Relaxed surfaces of AlSc6B10S2 (P-6m2)

Miller indices refer to the conventional cell with roughly a = 3.2 Å, c = 24.2 Å. A slab's termination, or an adsorbate's site, needn't be the most stable one. Unless it was free, the lattice is the bulk crystal's, which may come from another functional.

A (0001) slab (2 Al, 20 B, 4 S and 12 Sc atoms), relaxed in r2SCAN with the first 24 atoms held:
38
Lattice="3.1871 0 0 0 5.5202 0 0 0 39.1303" pbc="T T F"
Al 0 0 12.547
Al 1.594 2.76 12.547
B 0 1.84 14.131
B 1.594 4.6 14.131
B 1.594 0.92 14.179
B 0 3.68 14.179
Sc 0 0 15.866
Sc 1.594 2.76 15.866
S 0 1.84 17.643
S 1.594 4.6 17.643
Sc 0 0 19.447
Sc 1.594 2.76 19.447
B 1.594 0.92 21.12
B 0 3.68 21.12
B 0 1.84 21.151
B 1.594 4.6 21.151
Sc 0 0 22.911
Sc 1.594 2.76 22.911
B 1.594 0.92 24.662
B 0 1.84 24.662
B 0 3.68 24.662
B 1.594 4.6 24.662
Sc 0 0 26.413
Sc 1.594 2.76 26.413
S 1.594 4.579 7.523
Sc 1.594 2.828 9.235
Sc 0 5.472 9.184
B 1.594 0.918 10.923
B 0 1.835 10.881
B 0 3.688 10.935
B 1.594 4.612 10.984
B 0 1.846 28.125
B 1.594 0.926 28.2
B 0 3.676 28.171
B 1.594 4.591 28.252
Sc 0 0.066 29.88
Sc 1.594 2.706 29.89
S 0 1.888 31.567

A (0001) slab (1 Al, 10 B, 2 S and 6 Sc atoms), relaxed in r2SCAN with the first 11 atoms held:
19
Lattice="3.1871 0 0 -1.5935 2.7601 0 0 0 37.5459" pbc="T T F"
S 0 1.84 12.547
Sc 0 0 14.35
B 1.594 0.92 16.023
B 0 1.84 16.054
Sc 0 0 17.814
B 1.594 0.92 19.565
B 0 1.84 19.565
Sc 0 0 21.316
B 1.594 0.92 23.107
B 0 1.84 23.076
Sc 0 0 24.78
Al 0 0 7.475
B 0 1.84 9.049
B 1.594 0.92 9.09
Sc 0 0 10.765
S 0 1.84 26.554
Sc 0 0 28.395
B 1.594 0.92 29.878
B 0 1.84 29.95

A (10-17) slab (5 Al, 50 B, 10 S and 30 Sc atoms), relaxed in r2SCAN with the first 26 atoms held:
95
Lattice="3.1871 0 0 1.5935 30.9902 0 0 0 24.4037" pbc="T T F"
B 3.187 11.767 10.419
B 1.594 16.257 10.469
B 1.594 25.125 10.48
S 3.187 1.691 11.798
B 1.594 6.154 11.826
B 3.187 28.214 11.766
B 3.187 10.62 11.857
B 1.594 15.086 11.888
S 3.187 19.549 11.917
B 1.594 24.016 11.948
Sc 1.594 30.144 12.128
Sc 1.594 3.675 12.203
Sc 3.187 8.103 12.204
Sc 1.594 12.563 12.23
Sc 3.187 16.991 12.231
Al 3.187 25.828 12.217
Sc 1.594 21.512 12.306
B 3.187 5.556 12.526
B 1.594 27.678 12.516
B 1.594 10.046 12.577
B 3.187 14.536 12.627
B 3.187 23.404 12.638
B 1.594 26.493 13.924
B 3.187 4.433 13.984
B 1.594 8.899 14.015
S 3.187 30.96 13.956
S 3.187 5.356 7.239
S 3.187 23.266 7.362
B 1.594 0.635 7.646
Sc 3.187 2.49 7.612
Sc 3.187 20.461 7.727
Sc 1.594 7.195 7.801
B 1.594 9.679 7.777
B 3.187 14.109 7.813
B 1.594 18.618 7.765
Sc 3.187 11.545 7.864
Sc 1.594 15.995 7.883
Sc 1.594 25.107 7.969
B 1.594 27.619 7.966
Al 3.187 29.282 8.023
B 3.187 0.131 8.273
B 3.187 9.083 8.263
B 1.594 13.524 8.301
B 3.187 18.034 8.32
B 3.187 26.977 8.42
S 1.594 3.397 9.483
S 1.594 21.284 9.619
B 3.187 7.863 9.671
B 1.594 12.31 9.715
B 3.187 16.813 9.724
B 1.594 29.97 9.696
B 3.187 25.71 9.822
Sc 3.187 5.392 9.91
Sc 1.594 0.862 10.021
Sc 3.187 23.253 10.015
Sc 1.594 9.819 10.105
Sc 3.187 14.294 10.138
Sc 1.594 18.714 10.099
Al 1.594 27.5 10.2
B 1.594 7.253 10.343
B 3.187 29.442 10.442
B 3.187 22.245 14.009
B 3.187 13.382 14.062
S 1.594 17.764 14.193
Al 1.594 24.113 14.24
Sc 3.187 1.956 14.302
Sc 1.594 6.364 14.295
Sc 3.187 10.836 14.328
Sc 3.187 19.776 14.396
Sc 3.187 28.422 14.409
Sc 1.594 15.263 14.537
B 3.187 25.98 14.63
B 1.594 3.831 14.668
B 3.187 8.35 14.72
B 1.594 21.631 14.689
B 1.594 12.838 14.788
B 1.594 2.66 16.093
B 3.187 7.13 16.129
B 3.187 24.665 16.075
B 1.594 11.559 16.21
B 1.594 20.553 16.174
Al 3.187 22.355 16.363
Sc 1.594 26.469 16.36
Sc 3.187 4.649 16.54
Sc 3.187 13.394 16.527
B 1.594 24.035 16.484
S 1.594 29.028 16.479
Sc 1.594 0.244 16.6
B 3.187 2.027 16.599
B 1.594 6.537 16.618
Sc 1.594 9.084 16.567
B 3.187 10.957 16.665
S 3.187 15.934 16.655
Sc 1.594 18.165 16.775
B 3.187 19.979 16.75

A (1 1 -2 14) slab (9 Al, 90 B, 18 S and 54 Sc atoms), relaxed in r2SCAN with the first 57 atoms held:
171
Lattice="5.5202 0 0 0 32.9367 0 0 0 24.4766" pbc="T T F"
Sc 0 0.283 10.97
S 4.6 2.67 11.001
B 0.92 7.386 11.011
B 4.6 7.409 11.032
B 0.92 30.9 11
B 4.6 30.864 10.967
Sc 0 5.076 11.051
Sc 0 9.783 11.052
B 0.92 12.151 11.066
B 4.6 12.151 11.066
Sc 0 14.519 11.08
B 0.92 16.915 11.121
B 4.6 16.892 11.1
Sc 0 19.225 11.081
S 4.6 21.632 11.131
B 0.92 26.339 11.132
Al 0 28.619 11.066
Sc 0 24.019 11.162
B 4.6 26.374 11.165
B 1.84 29.785 12.139
Sc 2.76 32.14 12.142
S 1.84 1.591 12.174
Sc 2.76 3.997 12.223
B 1.84 6.33 12.205
B 3.68 6.307 12.184
Sc 2.76 8.704 12.224
B 1.84 11.071 12.238
B 3.68 11.071 12.238
Al 2.76 27.54 12.238
B 3.68 29.82 12.172
Sc 2.76 13.439 12.252
B 1.84 15.813 12.272
B 3.68 15.836 12.293
Sc 2.76 18.146 12.254
S 1.84 20.552 12.303
Sc 2.76 22.939 12.335
B 1.84 25.295 12.337
B 3.68 25.259 12.305
S 4.6 0.511 13.346
B 0.92 28.741 13.344
B 4.6 28.705 13.312
Sc 0 31.061 13.314
Sc 0 2.918 13.395
B 0.92 5.228 13.356
B 4.6 5.25 13.377
Sc 0 7.624 13.397
B 0.92 9.992 13.411
B 4.6 9.992 13.411
Sc 0 12.36 13.425
B 4.6 14.734 13.444
Sc 0 17.066 13.426
Al 0 26.46 13.411
B 0.92 14.757 13.465
S 4.6 19.473 13.475
Sc 0 21.86 13.507
B 0.92 24.18 13.477
B 4.6 24.215 13.51
S 1.914 6.244 7.124
S 1.921 25.215 7.242
Sc 2.727 3.473 7.397
Sc 2.738 8.55 7.513
Sc 2.718 22.47 7.519
Sc 2.761 13.053 7.569
Sc 2.755 17.822 7.62
B 1.908 1.114 7.657
B 3.57 1.133 7.669
Sc 2.734 27.504 7.71
B 1.945 10.725 7.786
B 3.589 10.717 7.792
B 1.952 15.352 7.816
B 3.565 15.357 7.816
B 1.902 20.182 7.802
B 3.564 20.2 7.818
Al 2.763 31.892 7.89
B 1.938 29.748 8.001
B 3.606 29.724 8.003
S 4.633 4.849 8.388
Sc 5.495 2.334 8.486
S 4.634 23.837 8.532
Sc 5.489 21.343 8.634
B 0.904 0.103 8.726
B 4.599 0.072 8.702
Sc 0.054 7.259 8.655
B 0.916 9.603 8.711
B 4.63 9.582 8.68
Sc 0.005 11.926 8.671
Sc 5.515 16.647 8.705
Al 5.518 30.775 8.659
B 0.899 14.311 8.754
B 4.619 14.312 8.756
B 0.908 19.085 8.795
B 4.582 19.062 8.774
Sc 0.053 26.2 8.764
B 0.9 28.531 8.85
B 4.65 28.502 8.795
S 1.827 3.773 9.714
Sc 2.775 6.17 9.749
B 3.689 8.459 9.829
Sc 2.77 1.365 9.911
B 1.847 8.497 9.861
B 1.839 13.242 9.923
B 3.682 13.24 9.92
B 1.824 17.975 9.944
S 1.828 22.758 9.858
Sc 2.776 25.125 9.868
B 1.828 32.005 9.937
Sc 2.764 10.88 9.983
Sc 2.758 15.615 10.017
B 3.68 18.003 9.968
Sc 2.762 20.319 10.008
B 1.836 27.445 10.012
B 3.699 27.405 9.97
B 3.679 32.046 9.969
Al 2.759 29.659 10.069
Al 2.759 25.42 14.408
Sc 2.762 1.824 14.468
B 3.68 4.14 14.508
B 1.824 4.167 14.533
Sc 2.758 6.528 14.46
Sc 2.764 11.263 14.493
B 3.679 23.034 14.508
B 1.828 23.074 14.539
B 1.836 27.634 14.464
B 3.699 27.675 14.506
B 1.839 8.901 14.554
B 3.682 8.903 14.557
B 1.847 13.646 14.615
B 3.689 13.684 14.648
Sc 2.77 20.778 14.566
Sc 2.776 29.955 14.608
S 1.828 32.322 14.618
Sc 2.775 15.973 14.728
S 1.827 18.37 14.763
B 0.9 26.549 15.627
B 0.908 3.058 15.682
B 4.582 3.081 15.702
B 0.899 7.832 15.722
B 4.619 7.831 15.72
B 4.65 26.578 15.681
Sc 0.053 28.88 15.713
Sc 5.489 0.8 15.842
Sc 5.515 5.496 15.771
Sc 0.005 10.216 15.806
B 0.916 12.539 15.765
B 4.63 12.561 15.796
Sc 0.054 14.884 15.822
B 0.904 22.04 15.751
B 4.599 22.07 15.775
Al 5.518 24.304 15.818
S 4.634 31.243 15.945
Sc 5.495 19.809 15.99
S 4.633 17.294 16.089
B 1.938 25.331 16.475
B 3.606 25.355 16.474
Al 2.763 23.187 16.587
B 3.564 1.943 16.659
B 1.902 1.961 16.675
B 1.952 6.791 16.661
B 3.565 6.786 16.661
B 1.945 11.418 16.691
B 3.589 11.426 16.685
B 1.908 21.029 16.819
B 3.57 21.01 16.808
Sc 2.734 27.576 16.767
Sc 2.755 4.321 16.857
Sc 2.761 9.09 16.908
Sc 2.738 13.593 16.964
Sc 2.718 32.61 16.958
Sc 2.727 18.67 17.08
S 1.921 29.865 17.234
S 1.914 15.899 17.353
